Relaxed point defects in TiNbN2 (Pmmn)

Each is one defect in a periodic cell, named by the atoms that it adds and removes. Nearby atoms may have rearranged, and its site needn't be the most stable one. Unless it was free, the lattice is the bulk crystal's, which may come from another functional.

One N vacancy (N31Nb16Ti16), relaxed in r2SCAN:
63
Lattice="-5.8958 5.3433 5.1177 -5.8958 5.3433 -5.1177 -5.8958 -5.3433 -5.1177" pbc="T T T"
Nb -12.544 1.353 -7.269
Nb -9.566 1.353 -7.269
N -8.114 -2.665 -6.371
N -11.055 0.035 -6.365
N -8.107 -0.005 -6.365
N -14.007 2.679 -6.365
N -8.103 2.679 -6.365
Ti -6.638 -1.333 -5.558
Ti -9.582 -1.324 -5.542
Ti -15.484 4.006 -5.543
Ti -12.575 4.042 -5.533
Ti -9.534 4.042 -5.533
Ti -6.625 4.006 -5.543
Ti -8.12 1.346 -4.695
Ti -11.055 1.291 -4.649
N -6.637 -2.678 -3.879
N -9.578 -0.002 -3.858
N -6.642 0.01 -3.869
N -12.522 2.663 -3.877
N -9.587 2.663 -3.877
N -6.628 2.664 -3.858
N -15.479 5.356 -3.863
N -12.536 5.354 -3.863
N -9.574 5.354 -3.863
N -6.63 5.356 -3.863
Nb -8.094 -1.345 -2.98
Nb -5.159 -1.345 -3.014
Nb -14.003 4.003 -2.979
Nb -11.055 4.002 -2.996
Nb -8.106 4.003 -2.979
Nb -5.159 4.024 -2.971
Nb -12.53 1.339 -2.132
Nb -9.579 1.339 -2.132
Nb -6.631 1.318 -2.136
Nb -3.687 1.318 -2.136
Nb -12.526 6.68 -2.135
Nb -9.584 6.68 -2.135
N -11.055 2.683 -1.258
N -8.1 2.678 -1.253
N -5.159 2.674 -1.25
N -11.055 5.333 -1.255
N -5.159 -0.081 -1.25
N -11.055 -0.004 -1.249
N -8.108 -0.008 -1.25
N -2.21 -0.008 -1.25
N -8.106 5.338 -1.247
N -11.055 8.02 -1.246
Ti -9.576 4.01 -0.44
Ti -6.631 4.019 -0.424
Ti -11.055 1.347 0.441
Ti -5.159 1.319 0.433
Ti -8.108 1.35 0.43
Ti -2.21 1.35 0.43
Ti -11.055 6.681 0.433
Ti -8.094 6.689 0.423
N -9.576 2.665 1.239
N -9.572 5.353 1.249
N -6.631 2.663 1.251
N -3.687 2.663 1.251
N -6.635 5.342 1.26
N -9.586 8.007 1.26
Nb -8.119 3.999 2.138
Nb -5.159 3.997 2.147
